Relaxed structures from a DFT study of a Si dangling bond (backed by three N) near the interface of Si3N4 on the polar faces of Al0.25Ga0.75N

They can include metastable forms and reference structures, such as a clean host or a free molecule. Learned potentials proposed many of the starting structures, and made any amorphous part.

A reaction's end (Al20Ga55H22N146Si50, charge +1), relaxed in r2SCAN:
293
Lattice="11.4786 0 0 -0.4415 11.4701 0 -0.3003 -0.2072 23.7841" pbc="T T T"
H 7.413 10.254 0.015
N 10.245 1.193 0.503
N 0.083 6.632 0.551
N 9.256 4.391 0.706
N 7.052 1.959 0.772
N 3.912 2.723 0.807
N 6.2 4.971 0.751
N 2.171 8.893 0.825
N 10.608 9.679 0.821
N 4.338 11.076 0.762
N 1.681 0.42 0.922
N 0.826 3.522 0.852
N 3.164 5.796 0.909
N 8.359 7.36 0.933
N 5.301 8.026 0.881
N 7.524 10.405 1.006
Ga 8.788 2.489 1.279
Al 9.298 10.956 1.341
Ga 6.582 0.253 1.406
Ga 3.404 0.899 1.423
Al 0.462 1.68 1.369
Ga 5.752 3.156 1.424
Ga 11.027 4.87 1.425
Al 4.832 6.246 1.413
Ga 1.853 7.042 1.363
Ga 10.19 7.859 1.351
Al 0.89 10.189 1.405
Ga 2.655 4.094 1.458
Ga 7.916 5.565 1.469
Ga 7.033 8.617 1.547
Ga 3.95 9.317 1.479
N 9.268 10.935 3.244
N 0.4 1.753 3.274
N 8.83 2.51 3.265
N 11.011 4.841 3.325
N 4.873 6.317 3.343
N 10.145 7.842 3.301
N 0.901 10.077 3.313
N 6.566 0.198 3.354
N 3.529 0.956 3.368
N 5.707 3.31 3.362
N 2.624 4.054 3.398
N 7.872 5.541 3.379
N 1.78 7.105 3.356
N 6.986 8.606 3.45
N 3.937 9.313 3.402
Ga 1.726 0.442 3.923
Ga 7.036 1.998 3.943
Al 3.087 5.827 3.921
Ga 10.59 9.649 3.938
Ga 10.14 1.238 3.954
Ga 3.942 2.748 3.992
Ga 0.852 3.515 3.973
Ga 9.246 4.282 3.967
Al 6.128 5.051 3.974
Ga 0.012 6.609 3.997
Ga 8.372 7.342 3.986
Al 5.252 8.07 4.003
Al 2.175 8.853 3.985
Ga 7.49 10.428 3.972
Ga 4.38 11.139 4.022
N 3.024 5.846 5.843
N 1.719 0.462 5.889
N 10.123 1.229 5.899
N 7.012 1.955 5.904
N 3.92 2.751 5.928
N 0.802 3.545 5.922
N 9.278 4.299 5.908
N 6.13 5.043 5.856
N -0.005 6.56 5.942
N 8.36 7.361 5.915
N 5.213 8.128 5.882
N 2.187 8.853 5.886
N 10.562 9.654 5.883
N 7.445 10.456 5.919
N 4.392 11.129 5.973
Al 6.567 0.211 6.531
Ga 8.785 2.498 6.519
Ga 5.693 3.259 6.534
Ga 2.594 4.054 6.524
Al 11.007 4.804 6.525
Ga 7.896 5.559 6.5
Ga 4.797 6.321 6.516
Al 1.745 7.099 6.49
Ga 10.137 7.876 6.534
Ga 6.996 8.643 6.502
Al 3.913 9.366 6.515
Ga 9.233 10.917 6.545
Ga 3.477 0.964 6.561
Ga 0.41 1.739 6.563
Ga 0.856 10.147 6.551
N 6.544 0.22 8.433
N 10.999 4.797 8.419
N 7.834 5.559 8.432
N 1.732 7.105 8.379
N 6.95 8.63 8.443
N 3.926 9.335 8.405
N 3.43 1.009 8.522
N 0.426 1.706 8.532
N 8.765 2.506 8.457
N 5.64 3.288 8.489
N 2.618 4.014 8.482
N 4.833 6.322 8.472
N 10.112 7.918 8.473
N 0.854 10.201 8.523
N 9.22 10.921 8.494
Ga 9.205 4.317 9.028
Al 6.112 5.039 9.044
Ga -0.034 6.611 9.026
Ga 8.32 7.367 9.011
Al 5.225 8.098 9.023
Ga 10.094 1.241 9.112
Ga 6.987 2.002 9.091
Al 3.905 2.764 9.097
Ga 0.846 3.525 9.131
Ga 3.023 5.823 9.085
Ga 2.157 8.866 9.112
Ga 7.434 10.412 9.079
Ga 4.314 11.139 9.055
Al 1.726 0.462 9.17
Ga 10.565 9.699 9.188
N 6.117 5.013 10.935
N -0.034 6.655 10.948
N 8.331 7.393 10.92
N 5.196 8.1 10.909
N 3.895 2.778 10.999
N 9.182 4.32 10.952
N 2.948 5.855 11.03
N 7.424 10.417 11.04
N 4.252 11.06 10.995
N 1.688 0.472 11.103
N 10.063 1.306 11.058
N 7.031 1.988 11.064
N 0.804 3.507 11.13
N 2.162 8.822 11.083
N 10.548 9.767 11.208
Ga 10.952 4.88 11.521
Ga 4.768 6.284 11.538
Ga 6.458 0.171 11.575
Al 8.776 2.587 11.58
Ga 5.664 3.245 11.625
Ga 7.847 5.631 11.569
Ga 10.081 7.915 11.601
Ga 6.967 8.606 11.557
Al 3.912 9.28 11.597
Ga 3.481 0.984 11.692
Al 0.344 1.72 11.655
Al 1.649 7.084 11.673
Ga 2.586 4.071 11.767
Ga 9.119 11.035 11.751
Ga 0.923 10.136 11.867
H 0.218 1.517 13.234
H 3.807 1.168 13.295
N 6.056 -0.016 13.399
N 8.913 2.958 13.392
N 10.754 5.222 13.447
N 4.964 6.124 13.437
N 6.934 8.293 13.446
N 8.032 5.781 13.487
N 1.342 7.18 13.543
N 9.944 7.84 13.498
N 4.005 8.716 13.545
N 2.909 4.287 13.645
N 5.536 3.16 13.711
N 8.98 0.014 13.805
N 1.5 9.872 13.828
H -0.054 4.557 13.863
Si 9.108 4.584 13.925
H 4.221 9.65 13.935
H 6.504 3.401 13.954
Si 8.347 7.423 13.997
Si 5.436 7.634 14.024
Si -0.265 6.861 14.111
Si 4.515 4.67 14.188
H 0.388 2.658 14.268
Si 2.319 8.386 14.295
Si 5.515 1.329 14.387
H 9.274 10.991 14.362
Si 6.911 11.187 14.47
Si 8.772 1.732 14.563
N 0.497 3.393 14.983
N 7.187 1.387 15.12
Si 2.12 3.905 15.098
Si 0.815 10.626 15.132
N 1.453 0.828 15.412
N 9.164 4.354 15.599
N 10.587 10.686 15.566
N 4.591 0.456 15.74
N 3.311 2.749 15.699
N 5.616 7.659 15.742
N 8.402 7.841 15.714
N 10.012 1.862 15.803
N 6.535 10.165 15.764
N 4.665 4.852 15.923
N -0.455 6.793 15.874
Si 10.567 3.475 15.999
N 2.719 8.102 15.979
Si 2.97 1.19 16.146
Si -0.172 0.843 16.16
H 8.998 5.146 16.205
N 1.896 5.266 16.227
Si 6.973 8.576 16.282
Si 4.283 7.965 16.702
Si 5.21 10.854 16.729
Si 4.494 3.36 16.806
Si 9.725 7.572 16.768
N 1.19 10.054 16.785
H 6.368 2.064 16.859
Si 3.395 5.41 17.019
Si 0.461 5.785 16.99
Si -0.463 10.23 17.181
Si 2.438 9.193 17.442
N 4.18 9.595 17.367
N 5.642 2.349 17.527
N 11.06 4.172 17.462
N 2.576 1.372 17.806
H 6.738 5.893 17.766
N 10.206 8.931 17.807
N 11.221 0.373 17.904
N 3.924 6.758 17.898
N 6.827 0.093 17.989
N 3.471 4.035 18.038
N 9.306 6.409 17.967
N 7.042 8.743 18.002
H 2.023 0.638 18.221
H 8.846 2.108 18.424
N 0.51 6.8 18.417
Si 7.86 5.889 18.718
Si 7.332 10.338 18.722
Si 2.688 2.759 18.802
Si 5.851 1.222 18.914
Si 10.124 3.915 18.901
N 9.462 2.201 19.246
N 8.433 4.361 19.217
Si 10.497 6.518 19.22
N 2.057 8.875 19.187
Si 10.327 0.647 19.387
N 8.929 10.657 19.425
Si 10.067 9.291 19.518
Si 4.068 6.396 19.608
Si 6.458 8.108 19.562
N 4.94 -0.083 19.764
N 1.32 3.055 19.843
Si 1.478 7.331 19.787
N 3.906 2.356 19.944
N 10.944 4.999 19.935
N 5.171 5.094 19.974
N 6.443 2.398 20.112
N 2.433 5.925 20.093
N 7.425 6.812 20.144
N 4.827 7.957 20.086
N 9.84 7.766 20.183
N 6.615 9.739 20.166
N 2.159 0.357 20.366
Si 7.832 3.27 20.372
H 5.991 5.553 20.392
N -0.046 9.906 20.441
Si 1.71 10.095 20.438
Si 5.038 3.451 20.515
Si 1.129 4.693 20.476
Si 3.802 0.787 20.629
Si 4.75 9.739 20.64
Si 1.155 1.624 20.928
N 11.013 0.932 21.047
H -0.412 10.682 21.005
Si 8.655 7.354 21.347
N 0.649 7.417 21.434
H 0.106 8.279 21.429
N 3.119 9.879 21.533
Si 7.242 10.09 21.762
N 7.586 3.948 21.987
N 8.392 0.29 22.057
N 4.711 3.593 22.218
N 0.795 4.863 22.19
N 9.546 6.016 22.239
N 8.172 8.734 22.185
N 5.521 10.145 22.239
N 4.124 0.942 22.302
H 5.988 5.956 22.325
N 1.766 2.34 22.386
N 10.23 3.015 22.403
Si 9.864 1.229 22.453
Si -0.157 6.263 22.525
H 7.634 0.775 22.558
Si 9.097 4.358 22.731
Si 6.007 4.557 22.806
Si 4.052 10.823 22.799
Si 3.535 2.426 22.87
Si 0.475 3.37 22.919
H 5.04 7.903 23.646
H 1.942 8.67 23.587
H 10.248 9.45 23.582
H 7.993 7.302 23.707

A reaction's end (Al20Ga55H22N146Si50, charge +1), relaxed in r2SCAN:
293
Lattice="11.4786 0 0 -0.4415 11.4701 0 -0.3003 -0.2072 23.7841" pbc="T T T"
H 7.294 10.331 0.007
N 10.187 1.213 0.475
N 0.044 6.639 0.535
N 6.968 2.041 0.745
N 9.181 4.417 0.674
N 3.821 2.715 0.836
N 0.753 3.528 0.835
N 6.115 5.027 0.757
N 2.127 8.906 0.833
N 10.56 9.692 0.811
N 4.301 11.085 0.77
N 1.628 0.424 0.928
N 3.105 5.808 0.917
N 8.304 7.39 0.913
N 5.247 8.053 0.897
N 7.466 10.447 0.995
Ga 8.744 2.509 1.251
Ga 10.146 7.872 1.332
Al 9.251 10.979 1.314
Ga 6.531 0.3 1.397
Ga 3.346 0.886 1.446
Al 0.401 1.685 1.357
Ga 10.964 4.884 1.403
Al 4.754 6.284 1.438
Ga 1.796 7.057 1.369
Al 0.837 10.195 1.407
Ga 5.64 3.154 1.491
Ga 2.572 4.109 1.459
Ga 7.872 5.599 1.459
Ga 6.989 8.654 1.542
Ga 3.898 9.34 1.501
N 8.782 2.523 3.245
N 9.227 10.947 3.227
N 6.526 0.229 3.345
N 0.357 1.763 3.267
N 10.963 4.854 3.308
N 10.104 7.851 3.286
N 0.86 10.085 3.315
N 3.486 0.963 3.383
N 5.653 3.329 3.391
N 2.575 4.067 3.4
N 7.824 5.558 3.366
N 4.827 6.336 3.352
N 1.739 7.118 3.361
N 6.947 8.626 3.444
N 3.897 9.331 3.418
Ga 1.678 0.45 3.928
Ga 10.097 1.249 3.943
Al 3.041 5.838 3.931
Ga 10.547 9.658 3.931
Ga 7.002 2.016 3.957
Ga 3.881 2.758 4.011
Ga 0.802 3.525 3.97
Ga 9.203 4.294 3.957
Al 6.088 5.075 3.985
Ga -0.031 6.618 3.992
Ga 8.334 7.359 3.981
Al 5.217 8.089 4.012
Al 2.135 8.864 3.995
Ga 7.453 10.45 3.965
Ga 4.346 11.155 4.033
N 2.999 5.852 5.848
N 1.691 0.467 5.893
N 10.095 1.237 5.89
N 6.986 1.965 5.909
N 3.89 2.758 5.939
N 0.773 3.552 5.919
N 9.25 4.307 5.898
N 6.105 5.053 5.86
N -0.031 6.566 5.938
N 8.334 7.369 5.91
N 5.19 8.136 5.887
N 2.162 8.86 5.893
N 10.534 9.66 5.877
N 7.418 10.466 5.913
N 4.369 11.138 5.979
Al 6.545 0.219 6.539
Ga 8.763 2.507 6.522
Ga 5.666 3.269 6.543
Ga 2.565 4.061 6.534
Al 10.981 4.81 6.525
Ga 7.873 5.567 6.503
Ga 4.772 6.33 6.526
Al 1.72 7.104 6.495
Ga 10.113 7.882 6.534
Ga 6.974 8.652 6.505
Al 3.892 9.373 6.523
Ga 9.209 10.924 6.543
Ga 3.45 0.968 6.571
Ga 0.383 1.745 6.564
Ga 0.829 10.151 6.554
N 6.534 0.221 8.437
N 10.989 4.796 8.417
N 7.825 5.56 8.433
N 1.724 7.102 8.381
N 6.943 8.632 8.445
N 3.92 9.335 8.41
N 3.42 1.007 8.528
N 0.416 1.706 8.53
N 8.756 2.508 8.457
N 5.629 3.29 8.494
N 2.608 4.013 8.488
N 4.825 6.322 8.478
N 10.105 7.917 8.472
N 0.845 10.198 8.523
N 9.21 10.921 8.491
Ga 9.198 4.318 9.034
Ga -0.041 6.609 9.029
Ga 8.313 7.367 9.017
Al 5.22 8.098 9.032
Ga 10.086 1.24 9.114
Ga 6.979 2.003 9.097
Al 3.896 2.762 9.107
Ga 0.838 3.523 9.138
Al 6.105 5.039 9.054
Ga 3.018 5.821 9.095
Ga 2.152 8.863 9.115
Ga 7.427 10.413 9.086
Ga 4.307 11.139 9.069
Al 1.716 0.459 9.175
Ga 10.557 9.699 9.191
N 6.126 5.006 10.945
N -0.02 6.647 10.95
N 8.341 7.386 10.924
N 5.208 8.092 10.917
N 3.9 2.769 11.005
N 9.191 4.317 10.954
N 2.962 5.846 11.039
N 7.429 10.415 11.045
N 4.259 11.054 11.007
N 1.687 0.461 11.101
N 10.066 1.3 11.056
N 7.036 1.984 11.065
N 0.814 3.5 11.135
N 2.177 8.811 11.081
N 10.556 9.76 11.208
Ga 10.963 4.872 11.528
Ga 6.463 0.169 11.588
Al 8.783 2.583 11.581
Ga 5.668 3.235 11.632
Ga 7.857 5.625 11.582
Ga 4.78 6.277 11.556
Ga 10.096 7.906 11.602
Ga 6.98 8.601 11.563
Al 3.925 9.272 11.608
Ga 3.477 0.974 11.712
Al 0.348 1.712 11.659
Al 1.666 7.075 11.676
Ga 2.6 4.062 11.782
Ga 9.128 11.029 11.757
Ga 0.94 10.122 11.867
H 0.22 1.512 13.236
H 3.75 1.137 13.295
N 6.087 -0.001 13.418
N 8.935 2.948 13.388
N 10.786 5.205 13.454
N 8.068 5.775 13.498
N 5 6.112 13.454
N 1.389 7.154 13.548
N 9.987 7.823 13.495
N 6.973 8.287 13.451
N 4.052 8.696 13.557
N 5.57 3.144 13.725
N 2.947 4.274 13.657
N 9.014 -0.001 13.803
N 1.569 9.837 13.814
H 6.542 3.392 13.946
H -0.022 4.539 13.87
Si 9.139 4.569 13.934
H 4.257 9.631 13.948
Si 8.39 7.419 14.002
Si 5.483 7.62 14.039
Si -0.219 6.845 14.113
Si 4.551 4.656 14.208
H 0.431 2.652 14.289
Si 2.376 8.348 14.311
Si 5.587 1.338 14.432
H 9.313 10.974 14.353
Si 6.949 11.183 14.48
Si 8.825 1.723 14.565
N 0.541 3.387 15.002
N 7.244 1.383 15.141
Si 2.163 3.895 15.114
Si 0.887 10.608 15.106
N 1.514 0.81 15.379
N 10.661 10.65 15.533
N 9.192 4.325 15.604
N 3.359 2.737 15.711
N 8.459 7.859 15.711
N 4.646 0.46 15.767
N 10.079 1.839 15.774
N 5.682 7.652 15.754
N 6.58 10.174 15.785
N 4.704 4.833 15.944
N -0.388 6.796 15.869
Si 10.605 3.46 16.022
N 2.797 8.051 16.004
Si -0.113 0.812 16.132
Si 3.013 1.175 16.142
H 9.038 5.124 16.204
N 1.942 5.249 16.245
Si 7.029 8.586 16.288
Si 9.801 7.59 16.743
Si 4.361 7.932 16.738
Si 4.531 3.342 16.834
N 1.278 10.03 16.751
Si 5.257 10.859 16.764
H 6.41 2.059 16.906
Si 3.436 5.391 17.043
Si 0.493 5.753 16.999
Si -0.373 10.203 17.15
Si 2.5 9.167 17.445
N 4.24 9.574 17.39
N 11.064 4.211 17.466
N 5.694 2.363 17.575
H 6.794 6.054 17.697
N 2.594 1.349 17.797
N 10.296 8.918 17.794
N -0.155 0.319 17.863
N 9.389 6.442 17.941
N 4.042 6.702 17.941
N 6.857 0.115 18.021
N 7.085 8.761 18.006
N 3.491 4.005 18.059
H 2.028 0.615 18.194
H 8.773 2.131 18.432
N 0.599 6.742 18.444
Si 7.92 6.003 18.642
Si 7.372 10.355 18.728
Si 2.645 2.739 18.785
Si 10.059 3.884 18.9
Si 5.928 1.265 18.985
N 9.626 2.205 18.984
N 8.344 4.434 19.188
Si 10.558 6.514 19.22
N 2.099 8.849 19.186
Si 10.351 0.685 19.273
N 8.971 10.669 19.366
Si 10.107 9.299 19.492
Si 4.251 6.287 19.648
Si 6.493 8.127 19.562
N 4.972 -0.041 19.803
N 1.258 3.028 19.809
Si 1.596 7.27 19.79
N 10.907 4.981 19.935
N 3.745 2.334 20.023
N 5.417 4.919 20.022
N 2.557 5.86 20.129
N 7.483 6.857 20.114
N 4.885 7.923 20.116
N 6.372 2.484 20.21
Si 7.088 4.043 20.246
N 9.893 7.773 20.17
N 6.628 9.757 20.166
N 2.131 0.318 20.366
Si 1.708 10.063 20.428
Si 1.102 4.655 20.459
N -0.035 9.887 20.456
Si 3.761 0.753 20.645
Si 4.875 3.382 20.573
Si 4.773 9.745 20.644
Si 1.114 1.598 20.897
N 10.976 0.938 20.999
H -0.396 10.698 20.973
Si 8.693 7.382 21.319
N 0.7 7.374 21.415
H 0.162 8.24 21.374
N 3.133 9.875 21.521
Si 7.251 10.094 21.764
N 8.36 0.284 22.014
N 7.375 4.266 22.031
H 5.762 6.381 21.962
N 0.771 4.834 22.178
N 9.542 6.031 22.215
N 8.191 8.745 22.178
N 4.066 0.932 22.328
N 4.544 3.6 22.275
N 5.522 10.144 22.256
H 7.557 0.824 22.356
Si 9.805 1.254 22.371
N 1.666 2.302 22.387
N 10.12 3.037 22.377
Si -0.157 6.251 22.5
H 5.337 6.347 22.584
Si 9.006 4.408 22.691
Si 4.038 10.816 22.803
Si 3.391 2.375 22.903
Si 0.375 3.357 22.898
Si 5.927 4.277 22.942
H 1.903 8.681 23.595
H 10.21 9.462 23.571
H 7.951 7.344 23.686
H 4.972 7.974 23.668

A reaction's end (Al20Ga55H22N146Si50, charge +1), relaxed in HSE06:
293
Lattice="11.4786 0 0 -0.4415 11.4701 0 -0.3003 -0.2072 23.7841" pbc="T T T"
H 7.46 10.235 0.018
N 10.249 1.193 0.503
N 0.082 6.632 0.545
N 9.259 4.39 0.701
N 6.206 4.967 0.745
N 7.057 1.957 0.788
N 3.916 2.722 0.803
N 0.831 3.522 0.849
N 2.172 8.894 0.834
N 10.612 9.679 0.834
N 4.342 11.071 0.756
N 1.685 0.418 0.936
N 3.166 5.796 0.927
N 8.365 7.361 0.936
N 5.305 8.025 0.89
N 7.534 10.399 1.008
Ga 8.793 2.488 1.281
Ga 6.589 0.246 1.401
Ga 3.411 0.898 1.422
Al 0.466 1.679 1.373
Ga 5.755 3.156 1.424
Ga 11.03 4.869 1.42
Al 4.836 6.244 1.418
Ga 1.853 7.043 1.365
Ga 10.194 7.859 1.358
Al 0.892 10.19 1.42
Al 9.305 10.957 1.353
Ga 2.659 4.091 1.459
Ga 7.919 5.564 1.466
Ga 3.952 9.315 1.482
Ga 7.037 8.614 1.554
N 0.402 1.754 3.277
N 8.834 2.509 3.267
N 11.013 4.841 3.322
N 4.878 6.315 3.347
N 10.147 7.839 3.307
N 0.904 10.076 3.324
N 9.271 10.934 3.254
N 6.569 0.194 3.353
N 3.535 0.955 3.368
N 5.71 3.309 3.362
N 2.627 4.051 3.399
N 7.876 5.539 3.377
N 1.78 7.104 3.357
N 3.94 9.313 3.405
N 6.989 8.605 3.455
Ga 1.731 0.443 3.921
Ga 7.039 1.996 3.939
Al 3.089 5.826 3.917
Ga 10.592 9.645 3.944
Ga 10.143 1.238 3.956
Ga 3.946 2.748 3.994
Ga 0.853 3.518 3.972
Ga 9.249 4.281 3.967
Al 6.132 5.048 3.976
Ga 0.014 6.606 4
Ga 8.373 7.339 3.99
Al 5.254 8.068 4.007
Al 2.18 8.849 3.989
Ga 7.49 10.428 3.975
Ga 4.384 11.137 4.023
N 3.026 5.844 5.842
N 1.721 0.461 5.889
N 10.125 1.227 5.901
N 7.014 1.953 5.903
N 3.921 2.749 5.929
N 0.803 3.544 5.921
N 9.279 4.298 5.909
N 6.133 5.041 5.858
N -0.004 6.559 5.944
N 8.361 7.359 5.919
N 5.215 8.125 5.885
N 2.188 8.851 5.889
N 10.563 9.652 5.888
N 7.447 10.454 5.922
N 4.393 11.128 5.974
Al 6.569 0.21 6.533
Ga 8.786 2.496 6.519
Ga 5.693 3.257 6.533
Ga 2.595 4.053 6.522
Al 11.009 4.802 6.527
Ga 7.897 5.557 6.501
Ga 4.798 6.319 6.514
Al 1.747 7.095 6.49
Ga 10.138 7.874 6.537
Ga 6.996 8.643 6.504
Al 3.917 9.363 6.516
Ga 0.858 10.147 6.549
Ga 9.234 10.916 6.547
Ga 3.478 0.963 6.561
Ga 0.412 1.738 6.561
N 6.544 0.218 8.434
N 10.999 4.795 8.421
N 7.835 5.556 8.434
N 1.732 7.102 8.379
N 6.95 8.629 8.445
N 3.927 9.333 8.406
N 3.431 1.006 8.521
N 0.425 1.704 8.53
N 8.765 2.504 8.457
N 5.64 3.286 8.488
N 2.619 4.013 8.48
N 4.832 6.319 8.471
N 10.112 7.915 8.476
N 0.854 10.197 8.521
N 9.219 10.918 8.496
Ga 9.205 4.313 9.028
Al 6.111 5.037 9.045
Ga -0.034 6.608 9.025
Ga 8.318 7.364 9.014
Al 5.226 8.095 9.023
Ga 10.095 1.239 9.11
Ga 6.987 2.002 9.09
Al 3.904 2.763 9.096
Ga 0.848 3.521 9.128
Ga 3.024 5.821 9.085
Ga 2.158 8.863 9.108
Ga 7.433 10.41 9.081
Ga 4.315 11.137 9.055
Al 1.725 0.46 9.167
Ga 10.565 9.697 9.188
N 6.115 5.009 10.937
N -0.036 6.652 10.948
N 8.328 7.39 10.922
N 5.195 8.095 10.91
N 3.893 2.776 10.998
N 9.183 4.318 10.953
N 2.946 5.854 11.03
N 7.422 10.416 11.044
N 4.253 11.055 10.994
N 1.685 0.467 11.095
N 10.061 1.304 11.056
N 7.029 1.986 11.062
N 0.805 3.507 11.124
N 2.159 8.82 11.08
N 10.545 9.764 11.208
Ga 10.953 4.876 11.52
Ga 4.766 6.279 11.539
Ga 6.456 0.171 11.579
Al 0.345 1.72 11.644
Al 8.775 2.585 11.578
Ga 5.661 3.24 11.621
Ga 7.845 5.628 11.568
Ga 10.079 7.911 11.602
Ga 6.965 8.602 11.559
Al 3.909 9.275 11.59
Ga 3.477 0.978 11.688
Al 1.647 7.083 11.672
Ga 9.118 11.035 11.746
Ga 2.586 4.069 11.765
Ga 0.919 10.135 11.864
H 0.228 1.516 13.225
H 3.767 1.156 13.289
N 6.059 0.008 13.405
N 8.914 2.956 13.39
N 10.756 5.218 13.447
N 4.967 6.114 13.438
N 6.93 8.283 13.448
N 8.033 5.775 13.485
N 1.333 7.184 13.543
N 9.937 7.831 13.498
N 4 8.708 13.543
N 2.904 4.291 13.647
N 5.529 3.152 13.72
N 8.979 0.022 13.811
N 1.494 9.872 13.829
H -0.057 4.556 13.868
Si 9.113 4.582 13.92
H 4.219 9.64 13.93
H 6.495 3.4 13.956
Si 8.342 7.414 13.999
Si 5.431 7.626 14.022
Si -0.271 6.857 14.111
Si 4.506 4.664 14.192
H 0.396 2.657 14.28
Si 2.313 8.389 14.293
Si 5.533 1.344 14.406
H 9.27 11.002 14.369
Si 6.91 11.198 14.475
Si 8.779 1.736 14.565
N 0.501 3.395 14.989
N 7.195 1.393 15.132
Si 2.121 3.914 15.103
Si 0.816 10.628 15.136
N 1.456 0.829 15.419
N 9.167 4.353 15.593
N 10.59 10.694 15.569
N 4.596 0.472 15.741
N 3.309 2.757 15.699
N 5.611 7.661 15.74
N 8.396 7.837 15.715
N 10.019 1.867 15.801
N 6.532 10.169 15.762
N 4.652 4.854 15.927
N -0.464 6.789 15.873
Si 10.568 3.48 15.996
N 2.714 8.106 15.977
Si 2.974 1.198 16.147
Si -0.166 0.848 16.163
H 8.998 5.141 16.199
N 1.887 5.267 16.235
Si 6.967 8.579 16.275
Si 4.28 7.971 16.697
Si 5.21 10.861 16.727
Si 4.485 3.364 16.81
Si 9.721 7.571 16.768
N 1.186 10.057 16.787
H 6.356 2.062 16.862
Si 3.386 5.414 17.021
Si 0.447 5.784 16.992
Si -0.467 10.236 17.183
Si 2.435 9.193 17.435
N 4.173 9.6 17.355
N 5.629 2.348 17.527
N 11.051 4.178 17.462
N 2.576 1.381 17.804
H 6.734 5.902 17.774
N 10.201 8.933 17.802
N 11.214 0.379 17.905
N 3.916 6.765 17.895
N 6.81 0.097 17.987
N 3.471 4.041 18.044
N 9.307 6.41 17.97
N 7.036 8.749 17.997
H 2.03 0.644 18.221
H 8.842 2.12 18.441
N 0.504 6.804 18.414
Si 7.859 5.896 18.722
Si 7.322 10.343 18.715
Si 2.694 2.76 18.806
Si 5.832 1.229 18.914
Si 10.12 3.93 18.902
N 8.434 4.368 19.218
Si 10.496 6.526 19.223
N 2.057 8.875 19.18
N 9.451 2.214 19.264
Si 10.323 0.652 19.391
N 8.923 10.663 19.417
Si 10.061 9.297 19.509
Si 4.065 6.4 19.602
Si 6.455 8.113 19.556
N 4.938 -0.085 19.762
N 1.327 3.063 19.846
Si 1.473 7.332 19.779
N 3.92 2.347 19.936
N 10.946 5.006 19.935
N 5.165 5.1 19.98
N 6.447 2.403 20.101
N 2.429 5.931 20.087
N 7.422 6.819 20.143
N 4.825 7.964 20.077
N 9.834 7.775 20.183
N 6.612 9.743 20.16
N 2.156 0.361 20.357
Si 7.843 3.261 20.361
H 5.983 5.558 20.398
N -0.046 9.912 20.424
Si 1.71 10.098 20.425
Si 5.045 3.451 20.51
Si 1.13 4.701 20.474
Si 3.799 0.778 20.631
Si 4.748 9.744 20.632
Si 1.158 1.631 20.924
N 11.015 0.934 21.047
H -0.409 10.687 20.988
Si 8.649 7.359 21.344
N 0.637 7.414 21.417
H 0.089 8.271 21.403
N 3.119 9.891 21.52
Si 7.24 10.092 21.756
N 7.597 3.93 21.981
N 8.4 0.285 22.062
N 4.721 3.584 22.214
N 0.793 4.864 22.188
N 9.543 6.017 22.235
N 8.161 8.734 22.184
N 5.519 10.147 22.228
N 4.118 0.939 22.302
H 6.004 5.938 22.315
N 1.771 2.343 22.383
N 10.237 3.011 22.405
Si 9.869 1.228 22.456
Si -0.164 6.261 22.517
H 7.641 0.773 22.556
Si 9.102 4.354 22.728
Si 6.02 4.542 22.799
Si 4.053 10.822 22.792
Si 3.538 2.426 22.866
Si 0.477 3.369 22.917
H 1.936 8.68 23.598
H 10.258 9.457 23.597
H 8.003 7.308 23.713
H 5.044 7.896 23.657
